Relaxed point defects in Pd3Se4CuCs (P3m1)

Each is one defect in a periodic cell, named by the atoms that it adds and removes. Nearby atoms may have rearranged, and its site needn't be the most stable one. Unless it was free, the lattice is the bulk crystal's, which may come from another functional.

One interstitial H atom (Cs6Cu6HPd18Se24, charge +1), relaxed in r2SCAN+rVV10:
55
Lattice="9.714 5.6084 0 0 11.2168 0 0 0 15.1057" pbc="T T T"
Se 3.343 1.932 1.609
Se 0.017 3.647 1.558
Se 6.588 3.838 1.56
Se 0.015 7.407 1.61
Se 6.389 7.57 1.639
Se 3.22 9.385 1.565
Cs 3.202 5.603 2.586
Cs 6.492 11.301 2.623
Cs 0.125 11.178 2.759
Cu 6.51 3.864 3.773
Cu 3.297 9.311 3.777
Cu 9.676 9.274 3.772
Se 6.472 7.471 5.926
Se 3.226 13.076 5.92
Se 9.709 13.089 5.922
Se 6.464 3.743 5.976
Se 3.252 9.33 5.983
Se 9.7 9.343 5.976
Pd 1.641 2.774 7.514
Pd 4.806 2.782 7.522
Pd 6.474 5.643 7.528
Pd 1.582 8.39 7.524
Pd 4.898 8.383 7.532
Pd 8.056 8.384 7.528
Pd 3.232 11.247 7.521
Pd 9.702 11.258 7.521
Pd 8.124 14.005 7.515
Se 3.223 1.864 9.142
Se 3.241 9.338 9.114
Se 9.709 9.344 9.108
Se 9.702 13.088 9.143
Se 6.469 14.949 9.109
Se 6.478 7.468 9.165
Cs 3.227 5.603 9.902
Cs 0.004 11.206 9.899
Cs 6.468 11.218 9.909
Cu 6.536 3.797 11.324
Cu 3.246 9.341 11.332
Cu 9.701 9.279 11.325
Se 6.377 7.577 13.413
Se 0.048 3.663 13.535
Se 0.025 7.409 13.509
Se 3.187 9.403 13.544
Se 3.351 13.141 13.508
Se 6.592 15.015 13.535
H 8.115 6.572 14.983
Pd 1.725 2.781 15.088
Pd 4.915 2.896 15.092
Pd 6.607 5.747 15.059
Pd 8.078 8.293 15.059
Pd 1.59 8.367 15.099
Pd 4.861 8.446 15.071
Pd 9.695 11.177 15.092
Pd 3.295 11.306 15.098
Pd 8.188 13.998 15.091

One interstitial H atom (Cs6Cu6HPd18Se24, charge -1), loosely relaxed in r2SCAN+rVV10:
55
Lattice="9.714 5.6084 0 0 11.2168 0 0 0 15.1057" pbc="T T T"
Pd -0.001 5.629 0.007
Pd 6.476 5.612 0.022
Pd 1.571 8.378 0.009
Pd 4.879 8.357 0.001
Pd 8.056 8.356 0.006
Pd 4.851 13.998 0.019
Pd 8.114 13.983 0.045
Se 0.021 3.701 1.574
Se 6.464 7.441 1.642
Se 3.227 9.333 1.579
Se 3.238 13.08 1.615
Se 0.005 7.451 1.656
Se 6.465 14.94 1.668
Cs 6.525 11.062 2.261
Cs 3.272 5.568 2.448
Cs 9.66 16.781 2.454
Cu 0.01 3.736 3.789
Cu 3.24 9.355 3.79
Cu 6.063 14.219 3.829
H 5.379 12.884 4.159
Se 0.013 7.509 5.933
Se 6.511 7.526 5.938
Se 3.303 1.926 5.985
Se 0.063 3.747 6
Se 6.506 3.832 5.97
Se 3.262 9.379 6
Pd 0.015 5.677 7.534
Pd 1.601 8.419 7.539
Pd 4.926 8.43 7.541
Pd 8.098 8.427 7.545
Pd 8.143 14.044 7.526
Pd 1.712 2.814 7.571
Pd 4.894 2.862 7.561
Pd 6.53 5.714 7.556
Pd 3.293 11.292 7.555
Se 0.021 3.78 9.139
Se 6.545 3.806 9.143
Se 3.26 9.367 9.129
Se 0.015 7.501 9.173
Se 6.51 7.576 9.21
Se 3.305 13.112 9.201
Cs 0.04 0.049 9.914
Cs 3.285 5.624 9.911
Cs 6.504 11.258 9.948
Cu 3.242 9.346 11.342
Cu 9.658 9.388 11.348
Cu 6.531 14.969 11.361
Se 6.466 7.449 13.512
Se 3.269 13.072 13.5
Se 9.687 13.078 13.526
Se 3.231 9.325 13.555
Se 9.696 9.332 13.555
Se 6.503 14.933 13.577
Pd 1.664 2.761 15.084
Pd 3.24 11.243 15.101

One interstitial H atom (Cs6Cu6HPd18Se24, atomic moments summing to 0.8 μB), relaxed in r2SCAN+rVV10:
55
Lattice="9.714 5.6084 0 0 11.2168 0 0 0 15.1057" pbc="T T T"
Se 0.026 3.632 1.562
Se 6.606 3.833 1.561
Se 0.023 7.382 1.635
Se 3.178 9.409 1.57
Se 3.366 13.151 1.634
Se 6.337 7.606 1.666
Cs 3.239 5.604 2.514
Cs 6.504 11.269 2.533
Cs 0.074 11.202 2.628
Cu 6.511 3.764 3.775
Cu 3.228 9.351 3.781
Cu 9.709 9.358 3.776
Se 0.002 7.48 5.922
Se 6.473 7.472 5.931
Se 3.231 13.07 5.923
Se 3.246 9.333 5.988
Se 9.709 9.347 5.984
Se 6.472 14.949 5.984
Pd 1.651 2.777 7.522
Pd 6.475 5.642 7.533
Pd 1.584 8.386 7.53
Pd 4.896 8.382 7.535
Pd 8.056 8.388 7.534
Pd 3.237 11.246 7.53
Pd 9.712 11.259 7.525
Pd 4.815 13.99 7.526
Pd 8.13 13.995 7.522
Se 0.003 3.743 9.11
Se 3.243 9.335 9.119
Se 6.472 14.94 9.11
Se 6.476 7.469 9.172
Se 3.23 13.078 9.159
Se 9.71 13.084 9.159
Cs 9.706 5.605 9.928
Cs 3.246 5.6 9.954
Cs 6.479 11.205 9.959
Cu 0.046 3.746 11.328
Cu 3.235 9.344 11.334
Cu 6.523 14.924 11.328
Se 6.312 7.624 13.377
Se 0.066 3.647 13.537
Se 0.028 7.379 13.496
Se 3.148 9.425 13.542
Se 3.375 13.149 13.493
Se 6.614 15.003 13.536
Pd 6.607 5.791 15.048
H 8.118 6.57 14.963
Pd 1.774 2.812 15.094
Pd 4.937 2.875 15.097
Pd 0.003 5.553 15.097
Pd 8.04 8.276 15.053
Pd 1.563 8.37 15.101
Pd 4.815 8.472 15.071
Pd 3.282 11.325 15.099
Pd 8.183 13.936 15.096
